Relaxed structures from a DFT study of a free-standing 1.75 nm thick (110) film of Rh (Fm-3m); 13 atomic layers

They can include metastable forms, forms that only their symmetry keeps from distorting, and reference structures, such as a clean host or a free molecule. Many lattices were held, and may come from another functional.

A film (13 Rh atoms), relaxed in PBEsol:
13
Lattice="2.6902 0 0 0 3.8045 0 0 0 31.1" pbc="T T F"
Rh 0 0 7.682
Rh 1.345 1.902 8.864
Rh 0 0 10.236
Rh 1.345 1.902 11.569
Rh 0 0 12.868
Rh 1.345 1.902 14.221
Rh 0 0 15.55
Rh 1.345 1.902 16.879
Rh 0 0 18.232
Rh 1.345 1.902 19.531
Rh 0 0 20.864
Rh 1.345 1.902 22.236
Rh 0 0 23.418

A film (13 Rh atoms), relaxed in r2SCAN:
13
Lattice="2.6902 0 0 0 3.8045 0 0 0 31.1" pbc="T T F"
Rh 0 0 7.588
Rh 1.345 1.902 8.781
Rh 0 0 10.183
Rh 1.345 1.902 11.53
Rh 0 0 12.841
Rh 1.345 1.902 14.21
Rh 0 0 15.55
Rh 1.345 1.902 16.89
Rh 0 0 18.259
Rh 1.345 1.902 19.57
Rh 0 0 20.917
Rh 1.345 1.902 22.319
Rh 0 0 23.512
